Relaxed structures from a DFT study of a stack of Al2O3 on Si(001)

They can include metastable forms and reference structures, such as a clean host or a free molecule. Learned potentials proposed many of the starting structures, and made any amorphous part.

A periodic cell (Al54H4O93Si104), relaxed in r2SCAN:
255
Lattice="10.8885 0 0 0 10.8885 0 0.0498 0.3116 31.9149" pbc="T T T"
O 1.447 4.243 0.034
O 4.031 7.093 0.106
Si 8.366 2.579 0.546
Si 0.234 5.295 0.524
Si 5.103 5.921 0.53
Si 6.001 10.429 0.49
Si 7.732 8.762 0.636
Si 10.693 0.439 0.678
Si 2.56 3.188 0.692
Si 3.039 8.255 0.713
Si 6.862 1.337 1.838
Si 1.379 6.962 1.805
Si 6.801 6.973 1.837
Si 9.561 4.166 1.872
Si 9.49 9.696 1.879
Si 1.428 1.549 1.955
Si 4.102 4.341 1.979
Si 4.309 9.68 1.998
Si 5.512 2.839 3.149
Si 2.839 0.156 3.231
Si 8.202 5.59 3.16
Si 0.031 8.314 3.171
Si 8.203 0.136 3.345
Si 10.892 2.856 3.319
Si 2.705 5.66 3.308
Si 5.539 8.269 3.371
Si 6.853 4.217 4.542
Si 1.414 9.674 4.549
Si 4.152 1.539 4.597
Si 1.38 4.248 4.641
Si 9.555 6.958 4.56
Si 9.562 1.501 4.68
Si 4.103 6.959 4.671
Si 6.878 9.643 4.705
Si 5.489 5.561 5.947
Si 0.069 0.126 5.962
Si 5.487 0.159 5.988
Si 2.768 2.876 5.965
Si 8.19 2.891 5.978
Si 0.018 5.614 5.971
Si 2.745 8.338 5.979
Si 8.243 8.284 6.013
Si 1.411 1.5 7.331
Si 4.131 4.227 7.324
Si 9.557 4.245 7.339
Si 6.844 6.922 7.335
Si 1.396 6.966 7.34
Si 4.11 9.685 7.343
Si 9.606 9.668 7.34
Si 6.848 1.52 7.353
Si 2.753 0.141 8.71
Si 8.234 0.145 8.689
Si 0.031 2.862 8.685
Si 5.476 2.883 8.698
Si 2.775 5.592 8.68
Si 8.206 5.588 8.714
Si 0.054 8.325 8.712
Si 5.481 8.305 8.685
Si 4.119 1.51 10.037
Si 1.401 4.23 10.03
Si 6.865 9.666 10.038
Si 9.57 1.504 10.087
Si 6.847 4.226 10.069
Si 4.133 6.939 10.067
Si 9.565 6.98 10.052
Si 1.394 9.674 10.095
Si 5.52 0.175 11.366
Si 2.742 2.848 11.386
Si 8.175 2.853 11.442
Si 0.042 5.612 11.371
Si 5.533 5.609 11.443
Si 2.76 8.291 11.423
Si 8.209 8.319 11.439
Si 0.027 0.137 11.476
Si 4.159 4.174 12.696
Si 9.538 4.288 12.712
Si 4.181 9.684 12.676
Si 1.401 1.517 12.81
Si 6.829 1.479 12.841
Si 1.378 6.93 12.786
Si 6.901 6.963 12.856
Si 9.518 9.678 12.855
Si 2.819 5.516 14.012
Si 10.84 2.938 14.062
Si 5.525 8.418 14.106
Si 2.851 10.988 14.063
Si 5.445 2.857 14.169
Si 8.269 5.568 14.233
Si 10.873 8.272 14.172
Si 8.147 0.142 14.283
Si 4.144 6.97 15.264
Si 1.439 4.188 15.37
Si 1.431 9.672 15.374
Si 9.494 1.655 15.528
Si 6.821 4.191 15.541
Si 4.096 1.468 15.563
Si 9.592 6.938 15.692
Si 6.761 9.677 15.725
Si 0.455 0.603 16.422
Si 2.156 2.28 16.577
Si 2.668 8.136 16.621
Si 5.679 5.899 16.65
Si 0.515 5.802 16.763
Si 7.948 2.725 17.049
Si 7.966 8.093 17.037
Si 5.585 0.426 17.101
O 1.569 7.014 17.17
O 6.845 6.896 17.3
O 6.959 1.38 17.516
H 4.88 5.356 17.766
O 3.596 8.72 17.796
H 0.142 0.314 17.851
O 2.199 2.353 18.24
O 0.428 5.033 18.209
O 8.512 8.748 18.404
O 8.281 3.348 18.478
O 5.185 0.371 18.739
Al 1.614 0.851 19.288
Al 1.068 3.626 19.25
O 1.507 10.026 19.279
Al 7.02 0.885 19.414
Al 3.74 8.268 19.455
O 8.782 0.611 19.604
O 2.511 4.671 19.585
O 5.442 7.623 19.592
O 0.344 2.052 19.682
O 5.434 4.697 19.825
Al 1.171 6.048 19.75
O 7.93 5.619 19.86
Al 8.649 9.637 19.938
Al 6.267 6.162 20.024
O 2.258 7.473 20.003
Al 7.627 3.781 20.148
O 10.699 7.207 20.092
O 6.582 2.294 20.321
O 6.908 10.165 20.324
Al 4.436 0.202 20.427
Al 0.865 8.781 20.355
O 2.892 1.047 20.515
Al 9.832 1.603 20.629
Al 3.915 4.427 20.569
O 0.292 4.678 20.58
Al 9.13 6.635 20.704
O 4.287 9.394 20.711
O 10.178 9.63 20.804
Al 6.031 8.705 20.979
O 8.088 8.111 21.09
O 9.073 3.137 21.162
O 4.14 3.035 21.627
O 6.112 6.627 21.778
O 5.229 0.73 21.932
O 10.619 0.933 22.043
O 3.416 5.497 21.997
Al 2.819 1.908 22.063
Al 5.855 2.499 22.069
O 6.934 4.059 22.055
Al 10.445 4.437 22.146
O 1.387 9.213 22.111
O 9.092 5.693 22.233
O 1.531 3.116 22.378
Al 10.651 10.036 22.517
Al 4.66 6.468 22.748
O 6.227 9.137 22.745
O 7.374 1.67 22.909
Al 8.216 8.446 22.893
Al 6.676 10.931 22.913
Al 8.332 3.119 22.973
Al 2.183 4.646 22.972
O 0.729 5.606 23.057
Al 7.231 5.577 23.098
O 10.006 8.305 23.179
O 2.185 0.893 23.337
O 3.99 7.964 23.264
O 8.362 10.22 23.254
O 10.077 3.171 23.447
Al 2.437 8.771 23.41
Al 0.434 1.809 23.512
Al 10.913 6.992 23.948
O 5.299 2.731 23.968
O 5.495 5.571 23.982
O 7.664 7.148 23.96
O 10.761 10.82 24.245
O 7.958 4.349 24.309
Al 4.991 9.178 24.28
O 3.002 4.129 24.423
O 5.746 10.828 24.507
O 1.474 7.843 24.575
Al 4.762 4.207 24.707
O 3.213 9.759 24.725
Al 9.146 10.487 24.84
Al 2.157 0.446 25.091
Al 5.085 1.424 25.093
O 1.048 2.06 25.297
O 10.258 6.16 25.358
Al 8.877 5.063 25.593
Al 7.408 7.679 25.649
O 5.719 8.288 25.648
O 3.456 1.578 25.705
O 8.562 9.049 25.702
Al 2.322 3.166 25.852
O 8.57 0.614 26.188
Al 2.011 8.443 26.198
O 7.726 6.096 26.446
O 1.445 10.224 26.436
O 4.5 4.345 26.485
O 1.855 4.918 26.543
O 5.886 2.021 26.564
O 9.879 4.225 26.811
O 3.479 7.439 26.758
Al 0.289 5.747 26.913
Al 3.396 5.705 27.061
Al 7.365 1.375 27.178
O 0.809 7.523 27.182
Al 5.192 8.111 27.418
Al 8.236 9.754 27.366
O 2.737 2.897 27.735
Al 4.733 2.866 27.677
O 7.259 8.29 27.681
Al 0.416 10.864 27.741
Al 9.681 2.981 27.995
O 9.945 9.725 27.96
O 7.97 2.652 28.177
Al 7.622 6.589 28.172
O 7.059 10.89 28.215
O 10.623 1.522 28.335
O 5.662 6.544 28.265
O 4.687 9.429 28.376
O 9.445 6.886 28.527
Al 10.651 8.133 28.483
O 0.524 5.228 28.68
O 4.436 1.356 28.772
O 3.322 5.282 28.845
Al 2.707 1.543 28.947
Al 1.913 4.195 28.877
O 1.804 10.94 28.932
O 5.607 3.778 28.955
Al 5.459 10.756 29.117
O 7.966 5.227 29.296
Al 5.007 5.402 29.416
Al 7.289 3.639 29.53
Al 9.82 5.411 29.617
O 9.912 3.516 29.684
O 1.651 2.692 29.896
O 0.573 8.578 29.888
Al 10.854 2.075 30.18
Al 1.407 9.942 30.375
O 5.706 10.918 30.836
O 0.395 0.428 31.029
O 5.528 5.555 31.034
O 7.536 3.159 31.152
O 10.294 6.018 31.166
H 8.201 8.696 31.165
H 3.428 2.876 31.53
O 2.628 9.621 31.501
O 9.785 1.986 31.882

A periodic cell (Al54H4O93Si104), relaxed in HSE06:
255
Lattice="10.8885 0 0 0 10.8885 0 0.0498 0.3116 31.9149" pbc="T T T"
O 1.422 4.228 0.089
O 4.014 7.091 0.132
Si 0.217 5.29 0.546
Si 5.092 5.925 0.538
Si 5.995 10.425 0.508
Si 8.365 2.582 0.555
Si 10.689 0.459 0.685
Si 2.541 3.183 0.728
Si 3.021 8.249 0.734
Si 7.726 8.767 0.67
Si 6.86 1.338 1.846
Si 1.367 6.956 1.826
Si 9.545 4.168 1.893
Si 6.786 6.977 1.857
Si 9.488 9.709 1.894
Si 1.413 1.552 1.99
Si 4.099 4.341 1.99
Si 4.297 9.678 2.009
Si 2.833 0.156 3.249
Si 5.51 2.84 3.158
Si 8.188 5.595 3.177
Si 0.024 8.32 3.184
Si 10.879 2.863 3.341
Si 2.702 5.66 3.321
Si 8.199 0.144 3.356
Si 5.529 8.274 3.385
Si 4.15 1.542 4.607
Si 6.846 4.218 4.555
Si 9.548 6.963 4.57
Si 1.41 9.675 4.563
Si 9.553 1.506 4.697
Si 1.375 4.252 4.654
Si 4.096 6.962 4.684
Si 6.874 9.648 4.713
Si 0.065 0.131 5.971
Si 5.485 0.165 5.995
Si 2.765 2.88 5.973
Si 8.184 2.897 5.991
Si 0.014 5.621 5.979
Si 5.484 5.565 5.956
Si 2.741 8.341 5.991
Si 8.239 8.29 6.02
Si 1.409 1.503 7.336
Si 4.128 4.231 7.331
Si 9.555 4.251 7.346
Si 6.842 6.926 7.34
Si 1.392 6.97 7.348
Si 4.109 9.689 7.348
Si 9.604 9.672 7.346
Si 6.844 1.524 7.362
Si 2.753 0.146 8.713
Si 8.234 0.151 8.692
Si 0.032 2.867 8.687
Si 5.474 2.889 8.703
Si 2.775 5.597 8.684
Si 8.206 5.595 8.717
Si 0.053 8.331 8.716
Si 5.482 8.311 8.687
Si 4.119 1.515 10.04
Si 1.403 4.234 10.03
Si 6.868 9.671 10.037
Si 9.572 1.51 10.087
Si 6.847 4.233 10.069
Si 4.135 6.945 10.067
Si 9.566 6.986 10.053
Si 1.396 9.681 10.096
Si 5.524 0.181 11.362
Si 2.744 2.853 11.387
Si 8.178 2.861 11.438
Si 0.047 5.618 11.367
Si 5.536 5.617 11.44
Si 2.763 8.298 11.42
Si 8.212 8.325 11.437
Si 0.031 0.145 11.474
Si 4.162 4.181 12.691
Si 9.543 4.295 12.703
Si 4.188 9.69 12.67
Si 1.405 1.523 12.811
Si 6.832 1.487 12.833
Si 1.383 6.935 12.78
Si 9.523 9.685 12.848
Si 6.905 6.969 12.852
Si 2.824 5.523 14.005
Si 10.842 2.945 14.054
Si 5.531 8.424 14.099
Si 2.862 10.997 14.057
Si 5.452 2.868 14.161
Si 8.279 5.575 14.222
Si 10.88 8.278 14.161
Si 8.153 0.151 14.268
Si 4.156 6.97 15.259
Si 1.44 4.195 15.357
Si 1.446 9.673 15.356
Si 9.5 1.659 15.515
Si 6.836 4.199 15.528
Si 4.105 1.479 15.553
Si 9.601 6.946 15.68
Si 6.772 9.688 15.708
Si 0.471 0.609 16.393
Si 2.158 2.288 16.558
Si 5.701 5.907 16.64
Si 2.676 8.136 16.61
Si 0.521 5.808 16.755
Si 7.957 2.729 17.037
Si 7.979 8.108 17.02
Si 5.602 0.438 17.084
O 1.571 7.021 17.142
O 6.856 6.917 17.275
O 6.973 1.384 17.5
H 0.163 0.319 17.823
H 4.925 5.355 17.766
O 3.59 8.71 17.796
O 2.178 2.358 18.22
O 0.443 5.046 18.204
O 8.522 8.76 18.387
O 8.284 3.347 18.467
O 5.203 0.381 18.718
Al 1.066 3.627 19.246
Al 1.612 0.855 19.28
O 1.487 10.034 19.287
Al 7.03 0.89 19.401
Al 3.73 8.264 19.453
O 8.786 0.607 19.602
O 2.502 4.667 19.605
O 5.428 7.606 19.619
O 0.347 2.052 19.683
O 5.412 4.699 19.829
Al 1.161 6.045 19.753
O 7.919 5.609 19.862
Al 8.648 9.633 19.928
O 2.245 7.474 19.997
Al 7.638 3.773 20.141
Al 6.258 6.149 20.052
O 10.691 7.201 20.096
O 6.584 2.295 20.309
O 6.911 10.165 20.305
Al 4.449 0.215 20.402
Al 0.855 8.779 20.355
O 2.904 1.057 20.493
Al 9.835 1.597 20.627
Al 3.906 4.423 20.585
O 0.279 4.672 20.573
Al 9.121 6.629 20.702
O 4.289 9.41 20.682
O 10.167 9.619 20.809
Al 6.025 8.723 20.962
O 8.077 8.104 21.081
O 9.071 3.127 21.155
O 4.14 3.029 21.634
O 6.12 6.6 21.799
O 5.235 0.73 21.914
O 10.616 0.923 22.039
O 3.416 5.49 22.015
Al 2.821 1.897 22.053
Al 5.859 2.495 22.061
O 6.937 4.049 22.053
Al 10.441 4.436 22.142
O 1.376 9.197 22.113
O 9.09 5.688 22.229
O 1.54 3.107 22.382
Al 10.645 10.028 22.517
O 6.218 9.135 22.729
Al 4.664 6.46 22.759
O 7.37 1.665 22.905
Al 8.209 8.438 22.884
Al 6.67 10.927 22.905
Al 8.332 3.115 22.962
Al 2.18 4.637 22.98
O 0.727 5.598 23.053
Al 7.229 5.569 23.097
O 9.997 8.297 23.182
O 2.177 0.877 23.319
O 3.989 7.96 23.256
O 8.35 10.21 23.251
O 10.078 3.162 23.43
Al 2.43 8.758 23.407
Al 0.437 1.802 23.499
Al 10.91 6.985 23.944
O 5.299 2.727 23.97
O 5.494 5.562 23.993
O 7.659 7.145 23.956
O 10.75 10.815 24.241
O 7.97 4.346 24.302
Al 4.984 9.172 24.272
O 2.994 4.141 24.444
O 5.731 10.822 24.489
O 1.472 7.83 24.572
Al 4.76 4.198 24.709
O 3.202 9.745 24.719
Al 9.137 10.472 24.835
Al 2.149 0.434 25.076
Al 5.086 1.418 25.087
O 1.055 2.049 25.283
O 10.274 6.144 25.356
Al 8.884 5.06 25.588
Al 7.404 7.677 25.644
O 5.716 8.289 25.643
O 3.454 1.561 25.676
O 8.562 9.036 25.695
Al 2.34 3.135 25.847
O 8.545 0.586 26.188
Al 2.011 8.436 26.192
O 7.738 6.098 26.439
O 1.449 10.219 26.439
O 4.514 4.338 26.484
O 5.88 2.002 26.569
O 1.863 4.88 26.608
O 9.877 4.22 26.81
O 3.479 7.431 26.754
Al 0.286 5.743 26.92
Al 3.421 5.699 27.063
Al 7.36 1.361 27.188
O 0.81 7.517 27.178
Al 5.202 8.111 27.417
Al 8.236 9.754 27.352
O 2.774 2.868 27.715
Al 4.747 2.862 27.688
O 7.258 8.285 27.666
Al 0.423 10.859 27.749
O 9.946 9.725 27.941
Al 9.679 2.98 27.996
O 7.97 2.644 28.176
Al 7.628 6.587 28.163
O 7.064 10.88 28.228
O 10.627 1.522 28.33
O 5.667 6.539 28.258
O 4.703 9.42 28.385
O 9.444 6.893 28.535
Al 10.649 8.137 28.472
O 0.514 5.233 28.683
O 4.449 1.352 28.793
Al 1.916 4.2 28.789
O 3.338 5.27 28.835
O 1.808 10.952 28.942
Al 2.72 1.548 28.952
O 5.622 3.778 28.961
Al 5.467 10.745 29.134
O 7.974 5.226 29.288
Al 5.016 5.399 29.417
Al 7.306 3.638 29.534
Al 9.823 5.414 29.622
O 9.907 3.513 29.681
O 1.657 2.719 29.856
O 0.561 8.614 29.868
Al 10.874 2.09 30.171
Al 1.403 9.957 30.384
O 5.71 10.902 30.853
O 0.409 0.458 31.041
O 5.517 5.574 31.038
O 7.542 3.173 31.161
O 10.294 6.007 31.177
H 8.198 8.697 31.205
O 2.597 9.609 31.525
H 3.38 2.855 31.556
O 9.787 2 31.893
